Relaxed structures: Immm V3B4(112) on Im-3m W(110)

2 cells of V3B4(112) on 8 of W(110), with [11-1] along [3-31]; the film is strained by +0.6% and −4.1% in the plane and +0.7% along its normal. The learned potential PET-MAD placed the film on the substrate, for up to three pairs of terminations. DFT then relaxed up to 6 Å on each side of the interface, with the rest of the substrate held and the rest of the film rigid, and the same atoms of each slab alone.

The interface (48 B, 36 V and 48 W atoms), relaxed in r2SCAN+rVV10:
132
Lattice="-4.5594 5.1584 0 -6.3832 -5.1584 0 0 0 38.4" pbc="T T F"
W -5.47 -3.866 7.302
W -9.118 -1.287 7.302
W -6.382 -1.287 7.302
W -3.647 -1.287 7.302
W -7.294 1.292 7.302
W -4.559 1.292 7.302
W -1.823 1.292 7.302
W -5.47 3.871 7.302
W -6.382 -5.157 9.453
W -7.294 -2.578 9.453
W -4.558 -2.578 9.453
W -8.206 0.001 9.453
W -5.47 0.001 9.453
W -2.734 0.001 9.453
W -6.382 2.58 9.453
W -3.646 2.58 9.453
W -5.471 -3.869 11.681
W -9.119 -1.29 11.681
W -6.383 -1.29 11.681
W -3.647 -1.29 11.681
W -7.295 1.29 11.681
W -4.559 1.29 11.681
W -1.824 1.29 11.681
W -5.471 3.869 11.681
W -7.296 -2.581 13.91
W -4.558 -2.579 13.909
W -8.206 0.001 13.91
W -5.469 0.008 13.913
W -2.73 -0.004 13.922
W -6.376 2.585 13.929
W -3.645 2.572 13.924
W -4.556 5.148 13.917
W -5.472 -3.883 16.13
W -9.141 -1.296 16.14
W -6.381 -1.264 16.103
W -3.654 -1.284 16.135
W -7.278 1.311 16.142
W -1.803 1.257 16.125
W -4.565 1.296 16.199
W -5.439 3.841 16.208
W -7.259 -2.544 18.211
W -4.581 -2.546 18.297
W -2.662 -0.066 18.319
W -8.218 0.055 18.274
W -5.544 0.017 18.462
W -3.517 2.47 18.504
W -6.439 2.593 18.543
W -10.871 -0.068 18.595
B -6.214 -1.897 20.063
B -7.293 0.906 20.148
B -3.259 0.761 20.23
B -4.356 3.508 20.298
V -7.609 -3.607 20.457
V -4.242 -1.088 20.534
V -8.477 -1.02 20.643
V -4.845 -3.559 20.786
B -6.274 -0.33 20.817
V -5.264 1.579 20.794
V -1.728 -0.872 20.899
B -3.229 2.315 20.876
B -10.658 -0.091 20.997
B -7.353 2.429 20.971
B -8.423 -2.674 22.2
B -5.213 -0.121 22.22
B -9.477 0.088 22.338
V -6.384 -1.899 22.363
V -3.195 0.707 22.43
B -6.287 2.664 22.379
V -7.332 0.76 22.62
V -4.157 3.362 22.644
V -6.927 -4.319 22.878
V -3.728 -1.761 22.891
B -8.4 -1.127 22.896
B -5.215 1.438 22.947
B -4.912 -3.521 23.072
B -1.732 -0.938 23.109
B -7.25 -0.94 24.2
B -4.061 1.639 24.227
V -8.429 -2.71 24.416
V -5.238 -0.145 24.425
B -8.33 1.834 24.393
B -5.137 4.423 24.401
V -9.388 -0.062 24.654
V -6.198 2.518 24.671
V -5.789 -2.571 24.921
V -2.597 0.008 24.921
B -7.255 0.612 24.935
B -4.063 3.191 24.935
B -6.97 -4.343 25.133
B -3.778 -1.763 25.133
B -9.295 -1.767 26.232
B -6.103 0.812 26.232
B -5.818 -4.143 26.43
B -2.627 -1.563 26.43
V -7.283 -0.958 26.444
V -4.092 1.621 26.444
V -8.246 1.688 26.679
V -5.055 4.268 26.679
V -7.842 -3.396 26.936
V -4.65 -0.817 26.936
B -9.309 -0.216 26.955
B -6.118 2.363 26.955
B -5.83 -2.589 27.145
B -2.638 -0.01 27.145
B -8.165 -0.014 28.252
B -4.974 2.565 28.252
B -4.683 -2.394 28.444
B -1.492 0.185 28.444
V -9.343 -1.792 28.471
V -6.151 0.787 28.471
V -5.746 -4.303 28.68
V -2.554 -1.724 28.68
V -6.706 -1.648 28.946
V -3.514 0.931 28.946
B -8.167 1.536 28.986
B -4.976 4.115 28.986
B -7.858 -3.423 29.179
B -4.667 -0.844 29.179
V -8.225 -0.061 30.439
B -7.075 1.743 30.403
V -5.034 2.519 30.439
B -3.884 4.322 30.403
V -4.649 -2.558 30.609
V -1.458 0.022 30.609
B -6.76 -3.232 30.694
B -3.568 -0.653 30.694
V -5.583 0.087 30.893
V -2.392 2.667 30.893
B -5.634 -4.436 30.985
B -2.443 -1.857 30.985
B -6.76 -1.61 31.161
B -3.568 0.969 31.161

The strained slab of Immm V3B4(112) alone (48 B and 36 V atoms), relaxed in r2SCAN+rVV10:
84
Lattice="-4.5594 5.1584 0 -6.3832 -5.1584 0 0 0 24" pbc="T T F"
B -6.29 -1.951 6.497
B -3.098 0.628 6.497
B -7.438 0.884 6.689
B -4.246 3.463 6.689
V -7.488 -3.641 6.77
V -4.297 -1.062 6.77
B -6.314 -0.324 6.92
B -3.123 2.256 6.92
V -8.429 -1.018 7.04
V -5.238 1.562 7.04
V -4.853 -3.493 7.234
V -1.661 -0.913 7.234
B -10.563 -0.125 7.212
B -7.371 2.454 7.212
B -8.405 -2.711 8.481
B -5.213 -0.132 8.481
V -6.368 -1.901 8.718
B -9.463 0.071 8.658
V -3.176 0.679 8.718
B -6.271 2.65 8.658
V -7.318 0.748 8.981
V -4.126 3.327 8.981
V -6.909 -4.342 9.2
V -3.717 -1.762 9.2
B -8.389 -1.159 9.217
B -5.198 1.42 9.217
B -4.899 -3.541 9.422
B -1.708 -0.962 9.421
B -7.242 -0.961 10.53
B -4.051 1.618 10.53
V -8.415 -2.732 10.737
V -5.224 -0.153 10.737
B -8.316 1.824 10.719
B -5.124 4.404 10.719
V -9.373 -0.081 10.981
V -6.181 2.498 10.981
V -5.777 -2.589 11.239
V -2.585 -0.01 11.239
B -7.242 0.594 11.252
B -4.051 3.173 11.252
B -6.957 -4.36 11.45
B -3.766 -1.781 11.45
B -9.283 -1.785 12.549
B -6.091 0.795 12.549
B -5.806 -4.16 12.748
B -2.614 -1.581 12.748
V -7.271 -0.976 12.762
V -4.08 1.603 12.762
V -8.234 1.671 12.997
V -5.043 4.25 12.997
V -7.83 -3.414 13.254
V -4.638 -0.835 13.254
B -9.297 -0.234 13.272
B -6.106 2.345 13.272
B -5.817 -2.607 13.463
B -2.626 -0.028 13.463
B -8.153 -0.032 14.57
B -4.962 2.547 14.57
B -4.671 -2.412 14.762
V -9.331 -1.81 14.789
B -1.479 0.167 14.762
V -6.139 0.77 14.789
V -5.734 -4.321 14.997
V -2.542 -1.742 14.997
V -6.694 -1.666 15.264
V -3.502 0.913 15.264
B -8.155 1.518 15.303
B -4.963 4.097 15.303
B -7.846 -3.441 15.497
B -4.654 -0.861 15.497
B -7.063 1.725 16.721
B -3.871 4.305 16.721
V -8.213 -0.078 16.756
V -5.022 2.501 16.756
V -4.637 -2.575 16.927
V -1.445 0.004 16.927
B -6.747 -3.25 17.012
B -3.556 -0.671 17.012
V -5.571 0.07 17.211
V -2.379 2.649 17.211
B -5.622 -4.454 17.303
B -2.43 -1.875 17.303
B -6.748 -1.628 17.479
B -3.556 0.951 17.479
